Relaxed surfaces of Ag2HgSnTe2S2 (C2)

Miller indices refer to the conventional cell with roughly a = 8.8 Å, b = 11.8 Å, c = 6.2 Å, beta = 135.0°. A slab's termination, or an adsorbate's site, needn't be the most stable one. Unless it was free, the lattice is the bulk crystal's, which may come from another functional.

A (110) slab (6 Ag, 3 Hg, 6 S, 3 Sn and 6 Te atoms), relaxed in r2SCAN with the first 10 atoms held:
24
Lattice="6.0897 0 0 -2.9931 6.8031 0 0 0 30.2246" pbc="T T F"
S 1.661 1.029 11.818
Ag 0.103 2.892 12.803
Te 1.499 5.239 13.453
Ag 3.148 0.921 13.839
S 4.635 2.647 14.897
Sn 3.2 4.537 15.514
Te -1.189 6.633 16.105
Hg 0.155 1.906 16.897
S 1.765 3.974 17.421
Ag 0.207 5.837 18.407
Te 2.041 2.065 7.323
Ag 0.006 0.704 8.235
Ag 0.73 4.037 8.629
S 1.471 6.299 9.469
Sn 3.047 1.467 9.846
Te -1.291 3.55 10.448
Hg 3.356 5.674 11.499
Te 4.592 1.388 19.022
Ag 2.841 3.531 19.738
S -1.557 5.428 20.222
Sn 0.157 0.57 21.11
Hg 0.455 4.916 21.633
Te 1.785 2.558 22.099
S 1.776 6.676 22.819
